Crystal record: CsCuSnN2 (P-4m2)

CsCuSnN2 was built from RbCuTiN2 (P-4m2; itself a randomly generated crystal) by replacing Rb by Cs, then replacing Ti by Sn.

Method
VASP relaxed the cell in PBEsol, with PBE PAW potentials (N, Cu, Sn_d, Cs_sv), a 520 eV cutoff, Gaussian smearing of 0.1 eV. A copy was also relaxed with the machine-learned potential PET-MAD-S 1.6.

Computing times, on virtual CPUs of a shared server
Method | k-points | One run
PBEsol (VASP) | 11×11×6 | 2.6 min on 1 CPU
PET-MAD-S 1.6 | n/a | under 1 s on 1 CPU
One run is the wall time to compute the 5-atom cell from scratch, at fixed geometry with those k-points, plus any analysis of its bands, orbitals and charges, which differs between methods.

A machine-learned potential finds that this structure, once disturbed, distorts and gains at least 261 meV per atom. The density of states is a broadened average over interpolated bands, and can be 20% or more from the value at the Fermi level itself. The orbitals' densities at the program's own Fermi level add up to more than the PBEsol density of states. Two such values in three are over 10% too low, and some by half.

Properties
Property | Method and value
Formation energy (eV/atom) | PBEsol gives 0.371, PET-MAD-S 1.6 gives 0.343
Volume per atom (Å³) | PBEsol gives 19.57, PET-MAD-S 1.6 gives 19.92
Density of states at E_F (states/eV per atom) | PBEsol gives 0.26

It has no band gap in PBEsol, and the states at the Fermi level are mainly Cu d and N p.

Stability
At 0 K, PET-MAD-S 1.6 finds a vibration that is very soft or unstable. In PBEsol it is unstable against its elements.

Structure
Tetragonal, P-4m2 (No. 115), with a = 3.761 Å, c = 6.917 Å
N 2g (1/2, 0, 0.342)
Sn 1c (1/2, 1/2, 1/2)
Cu 1d (0, 0, 1/2)
Cs 1a (0, 0, 0)